Relaxed crystal structures

NaBO2 (I-42d), relaxed in HSE06:
{"group": "I-42d", "cell": {"a": 4.592, "c": 6.403}, "sites": [["B", "4a", 0, 0, 0], ["Na", "4b", 0, 0, 0.5], ["O", "8d", 0.1103, 0.25, 0.125]]}

LiBO2 (Ima2), relaxed in HSE06:
{"group": "Ima2", "cell": {"a": 4.652, "b": 6.119, "c": 4.341}, "sites": [["B", "4b", 0.25, 0.1275, 0], ["Li", "4b", 0.25, 0.5995, 0.0525], ["O", "4a", 0, 0, 0.893], ["O", "4b", 0.25, 0.1615, 0.3325]]}

LiBO2 (Pmc21), relaxed in HSE06:
{"group": "Pmc2_1", "cell": {"a": 2.54, "b": 5.185, "c": 4.338}, "sites": [["B", "2a", 0, 0.1398, 0], ["Li", "2b", 0.5, 0.6621, 0.9799], ["O", "2a", 0, 0.1026, 0.3346], ["O", "2b", 0.5, 0.7091, 0.4227]]}

LiBO2 (Cmc21), relaxed in HSE06:
{"group": "Cmc2_1", "cell": {"a": 2.515, "b": 10.13, "c": 4.325}, "sites": [["B", "4a", 0, 0.0714, 0], ["Li", "4a", 0, 0.3208, 0.97], ["O", "4a", 0, 0.0509, 0.3331], ["O", "4a", 0, 0.3478, 0.4251]]}

LiGaO2 (R-3m), relaxed in HSE06:
{"group": "R-3m", "cell": {"a": 2.906, "c": 14.421}, "sites": [["Li", "3a", 0, 0, 0], ["Ga", "3b", 0, 0, 0.5], ["O", "6c", 0, 0, 0.2412]]}
